Relaxed structures from a DFT study of interstitial H near the interface of amorphous HfO2 on amorphous InGa3Zn2O8

They can include metastable forms and reference structures, such as a clean host or a free molecule. Learned potentials proposed many of the starting structures, and made any amorphous part.

A periodic cell (Ga60HHf80In20O320Zn40, net moment 1 μB), relaxed in HSE06:
521
Lattice="11 11 0 -11 11 0 0 0 25.96" pbc="T T T"
O -4.741 8.397 0.016
O 6.252 8.408 0.006
Ga 0.856 4.853 0.173
Ga 0.856 15.841 0.162
O 0.636 1.345 0.397
O 0.634 12.341 0.398
Ga -9.209 9.359 0.564
Ga 1.796 9.37 0.562
O 4.495 5.752 0.734
O -6.725 10.987 0.665
O 4.295 10.988 0.66
O 4.503 16.747 0.733
O 0.48 8.101 0.844
O -0.735 5.852 0.938
O -7.574 8.458 0.906
O 3.428 8.462 0.908
O -0.733 16.84 0.93
O 0.468 19.098 0.851
Zn -6.241 12.889 0.992
Zn 4.763 12.889 0.993
In -1.249 2.436 1.109
In -1.249 13.437 1.104
O -3.294 9.968 1.297
O 7.714 9.959 1.291
O 1.817 16.508 1.647
O 1.815 5.514 1.658
O -3.824 5.852 1.708
Zn 7.292 11.844 1.693
Zn -3.711 11.854 1.695
O -3.827 16.85 1.701
Zn -3.934 7.967 1.783
Zn 7.066 7.966 1.769
In -1.225 9.804 1.832
In 9.781 9.796 1.827
O -9.959 10.373 1.954
O 1.035 10.374 1.956
Ga -6.512 9.773 2.094
Ga 4.494 9.773 2.089
Ga -9.598 12.289 2.147
Ga 1.401 12.29 2.147
O -4.787 13.619 2.14
O 6.215 13.619 2.141
Zn -5.307 15.579 2.073
Zn 5.697 15.577 2.078
O -7.85 13.027 2.191
O 3.15 13.026 2.188
Ga 0.5 6.776 2.258
Ga 0.504 17.766 2.253
O 0.588 3.023 2.403
In 3.456 6.766 2.448
O -1.996 7.786 2.352
O 0.587 14.024 2.401
In 3.458 17.762 2.445
O -2 18.775 2.351
Ga -2.111 5.615 2.534
O -1.657 11.856 2.474
O 9.345 11.85 2.473
O -2.099 14.729 2.546
Ga -2.114 16.618 2.531
O -2.098 3.728 2.551
Zn 2.609 3.846 2.699
Zn 2.608 14.845 2.696
O -5.794 8.076 2.86
O 5.21 8.077 2.858
O -5.234 11.05 2.98
O 5.773 11.048 2.979
O 1.713 7.848 3.14
O 1.716 18.842 3.135
O 4.217 4.912 3.367
O 4.216 15.911 3.367
O -0.412 5.793 3.542
O -7.664 10.163 3.479
O 3.338 10.167 3.472
O -0.412 16.792 3.538
Zn -3.455 13.883 3.612
Zn 7.546 13.876 3.614
Ga -9.496 9.647 3.73
Ga 1.507 9.653 3.731
Zn -6.958 12.007 3.711
Zn 4.046 12.008 3.708
Ga 0.152 4.069 3.891
Ga 0.15 15.068 3.889
O -0.717 9.637 3.979
O -0.712 20.631 3.973
O -9.835 11.749 4.087
O 1.165 11.751 4.088
O -2.815 6.048 4.299
O -2.815 17.043 4.3
In -1.967 7.959 4.496
Ga -4.264 10.646 4.464
Ga 6.74 10.645 4.465
In -0.92 11.786 4.506
In 10.081 11.783 4.503
In -1.965 18.954 4.494
O 1.887 4.281 4.566
O 1.885 15.281 4.562
Ga -5.573 7.872 4.711
Ga 5.432 7.872 4.709
O -3.922 8.881 4.679
O 7.082 8.88 4.682
O 3.469 6.901 4.88
O -2.981 11.951 4.945
O 8.02 11.952 4.943
O 3.469 17.9 4.882
O -0.756 2.958 5.038
O -0.76 13.959 5.037
O -4.399 14.565 5.093
O 6.602 14.568 5.091
Ga 3.453 5.056 5.158
Ga 3.45 16.056 5.157
O -7.321 12.955 5.286
O 3.681 12.957 5.282
Ga -3.785 5.193 5.555
O 1.603 9.295 5.583
Ga -3.786 16.19 5.557
O 1.601 20.29 5.583
O -5.104 6.438 5.718
O 5.895 6.436 5.716
O -5.14 11.231 5.971
O 5.862 11.231 5.971
In -9.102 12.244 6.024
In 1.9 12.247 6.023
Ga 2.755 8.023 6.126
Ga 2.754 19.022 6.128
Zn -5.937 13.904 6.171
Zn 5.064 13.907 6.168
O -6.436 8.689 6.337
O 4.566 8.69 6.335
O -1.278 18.895 6.449
O -1.278 7.897 6.45
O -0.204 0.318 6.56
O -0.203 11.322 6.562
Zn 0.006 9.317 6.687
Zn 0.006 20.314 6.689
Ga -0.557 3.396 6.804
O 4.068 4.531 6.831
Ga -3.564 12.093 6.761
Ga 7.437 12.095 6.761
Ga -0.559 14.396 6.804
O 4.067 15.531 6.83
Ga -6.267 10.374 7.109
Ga 4.734 10.374 7.108
O 1.042 2.629 7.324
O -0.461 5.14 7.292
O -3.055 5.185 7.272
O 1.045 13.636 7.318
O -0.463 16.141 7.289
O -3.056 16.182 7.274
Zn -5.345 7.233 7.415
Zn 5.656 7.232 7.414
O -7.981 10.998 7.386
O 3.021 11.001 7.385
O -1.917 2.325 7.574
Ga -1.879 6.61 7.618
O -4.683 13.316 7.572
O -1.915 13.326 7.577
O 6.316 13.319 7.57
Ga -1.88 17.609 7.617
O 2.046 7.422 7.707
O 2.044 18.423 7.709
O -2.702 10.76 7.787
O 8.298 10.76 7.786
O -3.6 7.645 8.227
O 7.403 7.644 8.223
Ga -1.097 11.646 8.197
Ga 9.904 11.647 8.194
Zn 0.924 5.893 8.276
Zn 0.923 16.892 8.275
O -5.227 10.392 8.604
O 5.773 10.389 8.603
In -3.315 3.606 8.677
O 0.408 9.8 8.662
In -3.315 14.604 8.68
O 0.41 20.799 8.663
Ga 4.208 4.67 8.767
Ga 7.445 9.41 8.848
Ga 4.208 15.671 8.765
O -6.458 6.657 8.89
O 4.545 6.659 8.889
Ga -3.557 9.411 8.851
Ga -8.802 10.338 8.903
Ga 2.197 10.339 8.9
Zn 1.778 2.657 9.025
Zn 1.773 13.659 9.023
O -0.803 6.893 9.21
Zn -5.53 12.538 9.184
Zn 5.47 12.542 9.181
O -7.229 13.878 9.154
O 3.767 13.88 9.151
O -0.802 17.891 9.21
Ga 2.85 7.39 9.443
Ga 2.848 18.389 9.446
O 2.373 5.462 9.594
O -7.547 9.175 9.583
O 3.452 9.178 9.58
O -4.989 15.638 9.555
O 6.011 15.638 9.553
O 2.368 16.463 9.595
Ga -0.277 8.688 10.012
O -9.048 11.777 9.973
O 1.948 11.78 9.968
O -1.1 11.989 10.029
O 9.903 11.99 10.026
Ga -0.276 19.685 10.011
O -2.055 9.318 10.12
O 8.949 9.318 10.118
O -3.827 13.061 10.099
O 7.175 13.061 10.094
In -4.678 6.639 10.19
In 6.322 6.638 10.19
O -2.136 4.161 10.441
O -2.136 15.158 10.445
O -4.577 8.831 10.476
O 6.427 8.83 10.473
O 1.339 7.824 10.597
O 1.338 18.825 10.602
Ga -1.445 5.866 10.678
Ga -6.136 9.884 10.672
Ga 4.868 9.887 10.663
Ga -1.445 16.863 10.678
O 1.129 3.15 10.766
O -6.177 11.703 10.77
O 4.823 11.706 10.764
O 1.121 14.151 10.763
Ga -2.692 11.943 11.013
Ga 8.31 11.944 11.008
Zn -10.52 11.445 11.131
Zn 0.481 11.448 11.134
O -2.855 6.856 11.166
In -7.686 12.999 11.207
In 3.313 13 11.2
O -2.853 17.856 11.163
Ga 1.848 4.813 11.402
Ga 1.842 15.811 11.401
Zn -3.747 14.483 11.575
Zn 7.256 14.482 11.57
O 3.535 4.019 11.7
O -0.025 5.323 11.69
Ga -3.049 8.811 11.671
Ga 7.954 8.811 11.668
O 3.529 15.019 11.697
O -0.026 16.325 11.696
O 0.093 9.598 11.844
O 0.091 20.599 11.848
O -5.902 6.663 11.873
O 5.096 6.666 11.871
In -0.705 3.147 12.041
In -0.707 14.145 12.047
O -3.308 10.691 12.202
O 7.694 10.692 12.198
O -6.474 9.37 12.385
O 4.537 9.376 12.377
Ga 4.728 5.055 12.537
Ga 1.143 8.031 12.487
O -2.624 13.103 12.502
O 8.382 13.104 12.496
Ga 4.729 16.05 12.531
Ga 1.139 19.035 12.492
O 0.007 1.291 12.821
O 2.109 6.314 12.815
O 0.003 12.29 12.824
O 2.109 17.319 12.821
O -8.166 11.958 12.932
O 2.823 11.952 12.916
O -4.776 15.11 12.988
O 6.217 15.095 12.982
Zn -5.301 8.056 13.188
Zn 5.704 8.059 13.18
O 1.278 3.72 13.35
O -0.4 7.41 13.405
O -3.395 8.248 13.358
O 7.609 8.249 13.355
O 1.277 14.717 13.351
O -0.399 18.41 13.412
Zn -0.604 10.409 13.465
Zn 10.396 10.416 13.465
Zn -7.54 10.222 13.625
Zn 3.455 10.221 13.609
O -1.289 4.205 13.81
O -1.29 15.203 13.817
Hf 0.258 5.525 13.87
Hf 0.255 16.522 13.875
O 2.123 8.611 14.041
Hf 1.579 1.944 14.108
Hf -3.575 11.801 14.089
Hf 7.424 11.801 14.084
Hf 1.584 12.938 14.108
O 2.115 19.616 14.052
O 4.3 5.244 14.38
O 4.298 16.24 14.373
Zn -2.074 7.471 14.523
Zn -2.068 18.481 14.527
Hf 3.189 6.935 14.717
O -2.069 10.68 14.723
O 8.932 10.685 14.721
O -5.258 13.023 14.724
O 5.741 13.012 14.728
Hf 3.183 17.925 14.707
O -6.075 7.936 14.966
O 4.938 7.934 14.961
O -10.472 10.776 15.066
O 0.529 10.77 15.059
Hf -5.269 15.013 15.057
Hf 5.724 15.003 15.053
O -4.87 10.614 15.273
O 6.14 10.61 15.267
O -2.51 13.13 15.335
O 8.487 13.132 15.331
O 1.664 5.694 15.364
O 1.663 16.685 15.368
O -7.7 10.582 15.525
O 3.297 10.581 15.505
O -7.955 13.448 15.506
O 3.058 13.441 15.497
O -3.683 5.044 15.593
O -0.922 5.948 15.613
O -3.677 16.049 15.611
O -0.921 16.948 15.618
O 0.426 2.171 15.771
Hf -1.872 4.091 15.803
O 0.438 13.165 15.775
Hf -1.865 15.089 15.813
O -3.042 7.893 16.15
Hf -1.046 11.839 16.104
Hf 9.947 11.844 16.105
Hf -6.393 11.98 16.115
Hf 4.611 11.958 16.122
Hf -9.419 9.45 16.154
Hf 1.59 9.454 16.16
O -3.027 18.913 16.15
Hf -4.834 8.853 16.429
Hf 6.165 8.853 16.421
O 2.739 7.692 16.608
O 2.714 18.676 16.6
O 0.005 8.104 16.718
O 0 19.108 16.724
O -0.047 4.11 17.049
O -5.589 14.939 17.047
O 5.409 14.956 17.043
O -0.039 15.11 17.048
Hf 0.678 6.195 17.075
Hf 0.677 17.197 17.082
Hf 1.829 2.979 17.158
Hf 1.842 13.988 17.151
O -0.92 10.378 17.5
O 10.08 10.382 17.507
O -5.515 7.175 17.552
O 5.502 7.173 17.552
O -5.061 12.191 17.62
O 5.968 12.215 17.612
O -2.556 4.274 17.717
Hf -1.866 8.485 17.739
O -2.547 15.263 17.728
Hf -4.155 5.611 17.809
Hf -4.149 16.592 17.823
Hf -1.871 19.488 17.753
O -1.471 1.837 17.88
O -6.065 9.694 17.923
O -3.523 9.673 17.91
O 4.911 9.738 17.858
O 7.468 9.672 17.924
O -8.852 10.092 17.893
O 2.106 10.156 17.88
O -1.461 12.827 17.88
O -7.51 12.865 17.894
O 3.509 12.872 17.885
O 2.164 4.82 18.007
O 2.174 15.826 18.013
Hf -7.315 8.064 18.438
Hf 3.73 8.064 18.478
O 1.043 1.768 18.568
O 1.061 12.819 18.582
O -2.76 6.84 18.682
O -2.758 17.83 18.685
Hf -5.729 13.818 18.811
Hf 5.277 13.837 18.803
Hf -0.943 3.65 18.9
O -0.243 5.764 18.91
Hf -0.925 14.634 18.905
O -0.242 16.749 18.916
O 1.683 7.519 18.997
O 1.66 18.502 18.991
Hf -4.609 10.915 19.216
Hf 6.42 10.96 19.2
Hf 10.08 11.428 19.249
Hf -0.951 11.407 19.254
Hf -8.335 11.489 19.321
Hf 2.665 11.51 19.316
O -4.899 15.722 19.446
O 6.086 15.75 19.432
O -0.862 8.435 19.542
O -0.869 19.418 19.558
O 3.823 6.382 19.665
O 3.835 17.434 19.67
O -4.096 13.071 19.804
O 6.918 13.091 19.8
Hf 1.776 5.622 19.919
H 5.515 8.37 19.909
Hf 1.777 16.611 19.924
O -6.385 11.918 19.991
O 4.636 11.926 19.979
O -7.744 9.403 20.092
O 3.208 9.448 20.088
O -2.656 10.792 20.116
O 8.367 10.807 20.121
O -10.227 10.77 20.174
O 0.756 10.801 20.184
O 0.728 3.896 20.322
O -2.137 4.525 20.272
O 0.729 14.894 20.343
O -2.127 15.509 20.283
Hf -1.541 6.506 20.443
O -1.129 13.067 20.448
O -6.808 14.424 20.446
O 4.193 14.432 20.436
Hf -1.541 17.49 20.45
O -1.131 2.082 20.456
Hf 0.967 8.777 20.502
Hf 0.965 19.758 20.511
O -4.873 9.738 20.932
O 6.143 9.741 20.915
O -8.645 12.595 21.137
O 2.375 12.59 21.139
Hf 4.721 5.304 21.201
Hf 4.734 16.317 21.183
O 0.407 6.798 21.265
O -2.949 7.684 21.323
Hf -3.425 14.271 21.269
Hf 7.599 14.269 21.281
O 0.407 17.78 21.273
O -2.946 18.68 21.324
Hf 0.558 2.292 21.533
Hf 0.565 13.259 21.517
O 2.658 16.589 21.748
O 2.642 5.585 21.753
Hf -2.915 9.626 21.806
Hf 8.139 9.623 21.806
Hf -6.637 9.041 21.869
Hf 4.343 9.034 21.856
O -0.751 9.468 21.932
O -0.723 20.46 21.943
O -4.37 4.909 21.985
O -5.719 7.177 22.013
O 5.267 7.168 22.034
Hf -6.799 12.995 22.006
Hf 4.218 12.999 21.998
O -4.377 15.912 21.994
O 2.282 8.43 22.137
O 2.277 19.431 22.144
O -1.873 5.723 22.487
O -6.775 10.956 22.532
O 4.249 10.951 22.52
O -4.79 13.149 22.51
O 6.228 13.147 22.507
O -1.879 16.725 22.507
O -2.304 2.81 22.923
Hf -3.776 6.681 22.947
O -2.317 13.795 22.904
O -6.778 14.962 22.908
O 4.236 14.962 22.9
Hf -3.78 17.688 22.956
O 0.474 3.468 23.132
Hf 1.621 6.764 23.072
O 0.48 14.436 23.122
Hf 1.627 17.76 23.073
O 0.425 0.936 23.24
O 0.424 11.918 23.235
O -3.846 8.717 23.473
O 7.158 8.735 23.452
O -2.349 10.748 23.49
O 8.684 10.743 23.489
Hf -0.36 10.146 23.733
Hf -1.325 15.328 23.824
Hf -0.321 21.145 23.752
Hf -1.339 4.363 23.851
O 0.337 8.212 23.974
O -6.746 8.919 24.018
O 4.251 8.918 24.007
O -7.84 12.703 24.03
O 3.173 12.699 24.014
O 0.344 19.199 23.979
O 3.087 6.357 24.407
Hf -3.908 13.22 24.404
Hf 7.099 13.219 24.41
O 3.091 17.351 24.41
O 0.297 5.793 24.504
O -5.223 5.968 24.467
O 5.775 5.968 24.474
O 0.292 16.779 24.493
Hf -7.082 10.855 24.566
Hf 3.938 10.855 24.558
Hf 1.265 2.177 24.675
O -2.555 6.657 24.74
O -4.928 11.319 24.705
O 6.091 11.317 24.698
Hf 1.276 13.153 24.67
Hf 4.131 4.488 24.785
Hf 4.133 15.481 24.776
O -2.582 17.712 24.757
O -2.988 3.971 25.008
O -9.09 10.297 24.967
O 1.935 10.317 24.976
O -2.979 14.976 24.987
Hf -3.518 9.94 25.136
Hf 7.499 9.935 25.126
Hf -0.817 7.363 25.39
Hf -6.384 7.454 25.359
Hf 4.612 7.459 25.357
O -5.585 14.017 25.409
O 5.414 14.011 25.406
Hf -0.818 18.351 25.387
O -0.339 3.499 25.531
O 2.319 3.824 25.469
O -1.412 9.417 25.493
O -0.336 14.484 25.518
O 2.32 14.812 25.457
O -1.391 20.423 25.496
Zn -3.789 5.515 25.8
Zn -3.777 16.511 25.794
O -2.79 12.346 25.894
O 8.216 12.342 25.897
